Relaxed crystal structures

Ca2SbBr (R-3m), relaxed in r2SCAN+rVV10:
{"group": "R-3m", "cell": {"a": 4.537, "c": 21.105}, "sites": [["Ca", "6c", 0, 0, 0.2586], ["Sb", "3a", 0, 0, 0], ["Br", "3b", 0, 0, 0.5]]}

Sr2SbCl (R-3m), relaxed in r2SCAN+rVV10:
{"group": "R-3m", "cell": {"a": 4.752, "c": 20.785}, "sites": [["Sr", "6c", 0, 0, 0.2524], ["Sb", "3a", 0, 0, 0], ["Cl", "3b", 0, 0, 0.5]]}
